Relaxed surfaces of YNbO4 (I41/amd)

Miller indices refer to the conventional cell with roughly a = 7.3 Å, c = 6.5 Å. A slab's termination, or an adsorbate's site, needn't be the most stable one. Unless it was free, the lattice is the bulk crystal's, which may come from another functional.

A (101) slab (6 Nb, 24 O and 6 Y atoms), relaxed in r2SCAN:
36
Lattice="6.1127 0 0 -1.8158 5.8368 0 0 0 28.7895" pbc="T T F"
O 3.134 2.595 7.835
O -1.214 4.991 7.835
Y 1.588 1.081 8.049
O 1.608 5.567 8.41
O -0.074 2.305 8.718
Nb 4.537 3.41 8.687
Nb 1.532 5.623 10.201
O 1.828 0.905 10.258
O 4.384 3.523 10.552
O 4.888 0.399 11.006
O 1.404 3.969 11.006
Y 0.216 2.091 11.348
Y 3.373 4.267 12.499
O 0.601 0.078 12.945
O 2.252 2.322 12.945
O -0.869 2.89 13.136
O 1.766 5.45 13.635
Nb 2.11 0.697 13.792
Nb 5.153 2.956 14.998
O 3.681 4.04 15.154
O 2.02 0.763 15.653
O 5.011 1.331 15.845
O 0.55 3.575 15.845
Y 2.074 5.223 16.29
Y 0.935 1.562 17.442
O 2.375 3.254 17.783
O 4.044 5.52 17.783
O 2.879 0.13 18.238
O -0.677 2.749 18.532
Nb 3.916 3.867 18.588
Nb 2.726 0.243 20.102
O 1.225 1.348 20.071
O 3.84 3.923 20.38
Y -0.437 2.572 20.74
O 4.129 1.058 20.954
O 0.549 4.498 20.954

A (100) slab (6 Nb, 24 O and 6 Y atoms), relaxed in r2SCAN:
36
Lattice="6.6632 0 0 0 7.2479 0 0 0 25.3276" pbc="T T F"
O 2.779 1.812 7.765
O 3.884 5.436 7.765
O 5.408 0.439 8.916
O 5.408 3.185 8.916
O 1.255 4.063 8.916
O 1.255 6.809 8.916
Nb 4.135 1.812 8.96
Nb 2.528 5.436 8.96
Y 0.87 1.812 9.104
Y 5.793 5.436 9.104
O 3.014 1.812 10.448
O 3.649 5.436 10.448
O 0.403 1.812 11.279
O 6.261 5.436 11.279
O 4.641 0.419 12.664
Y 2.531 1.812 12.664
Nb 5.84 1.812 12.664
O 4.641 3.205 12.664
O 2.022 4.042 12.664
Nb 0.824 5.436 12.664
Y 4.132 5.436 12.664
O 2.022 6.829 12.664
O 0.403 1.812 14.048
O 6.261 5.436 14.048
O 3.014 1.812 14.88
O 3.649 5.436 14.88
Y 0.87 1.812 16.224
Y 5.793 5.436 16.224
O 5.408 0.439 16.412
Nb 4.135 1.812 16.367
O 5.408 3.185 16.412
O 1.255 4.063 16.412
Nb 2.528 5.436 16.367
O 1.255 6.809 16.412
O 2.779 1.812 17.563
O 3.884 5.436 17.563

A (310) slab (10 Nb, 40 O and 10 Y atoms), relaxed in r2SCAN:
60
Lattice="6.6632 0 0 -3.3316 11.4599 0 0 0 28.2509" pbc="T T F"
O -0.839 8.499 8.025
O 2.184 9.555 8.213
O 0.442 4.599 8.892
Nb 0.773 8.638 8.935
Y 3.882 8.355 8.995
O 1.847 7.123 9.279
O 4.419 6.252 9.494
Nb -0.874 5.049 10.03
O 6.069 1.164 10.158
Y 2.364 5.094 10.175
O 4.587 3.715 10.487
O 0.316 9.298 10.578
O 2.04 2.917 10.675
O 3.76 9.255 10.985
Nb 0.777 1.653 11.233
Y 4.162 1.697 11.396
O 0.271 5.558 11.411
O 2.087 0.367 11.633
O 2.905 5.84 12.201
Nb 2.495 9.711 12.328
O 1.326 11.131 12.274
Y -0.775 9.788 12.492
O -0.289 2.214 12.636
O -1.286 7.604 13.05
O 1.385 8.403 12.97
O 3.69 2.487 13.404
Y 0.801 6.286 13.518
Nb 4.162 6.289 13.495
O -2.896 10.13 13.603
O -1.309 4.971 13.945
O 1.309 4.197 14.306
O -0.435 10.498 14.648
Y -0.801 2.882 14.733
Nb 2.501 2.879 14.756
O 2.973 6.681 14.847
O 1.286 1.564 15.201
O 5.278 0.765 15.281
O 0.289 6.954 15.615
Y -2.557 10.84 15.759
Nb 0.837 10.916 15.923
O 2.005 9.497 15.977
O 3.758 3.328 16.05
O -2.087 8.801 16.618
O -0.271 3.61 16.84
Y 2.501 7.471 16.855
Nb -0.777 7.515 17.018
O -0.428 11.372 17.266
O 4.623 6.251 17.576
O 3.016 11.329 17.673
O 2.076 5.453 17.764
Y 4.299 4.074 18.076
O 0.595 8.004 18.093
Nb 0.874 4.119 18.221
O 2.244 2.916 18.757
O 4.816 2.044 18.972
Nb 5.891 0.53 19.316
Y 2.781 0.813 19.256
O -0.442 4.569 19.359
O 1.147 11.073 20.038
O 0.839 0.669 20.226

A (110) slab (4 Nb, 16 O and 4 Y atoms), relaxed in r2SCAN:
24
Lattice="6.1127 0 0 -2.4811 5.5865 0 0 0 24.9531" pbc="T T F"
O 0.86 0.218 7.636
O 4.012 2.576 7.636
Nb -1.861 4.19 8.51
Y 2.436 1.397 8.737
O 2.738 3.93 9.569
O -0.347 4.449 9.569
O 3.961 0.921 10.253
O 0.911 1.872 10.253
Nb -0.62 1.397 11.192
Y 1.196 4.19 11.184
O -0.767 2.918 12.204
O 3.158 5.462 12.204
O 2.29 2.918 12.749
O 0.101 5.462 12.749
Nb 2.436 1.397 13.761
Y -1.861 4.19 13.769
O 0.904 0.921 14.7
O 3.968 1.872 14.7
O -0.318 3.93 15.384
O 2.709 4.449 15.384
Y -0.62 1.397 16.217
Nb 1.196 4.19 16.443
O 3.917 0.218 17.317
O 0.955 2.576 17.317
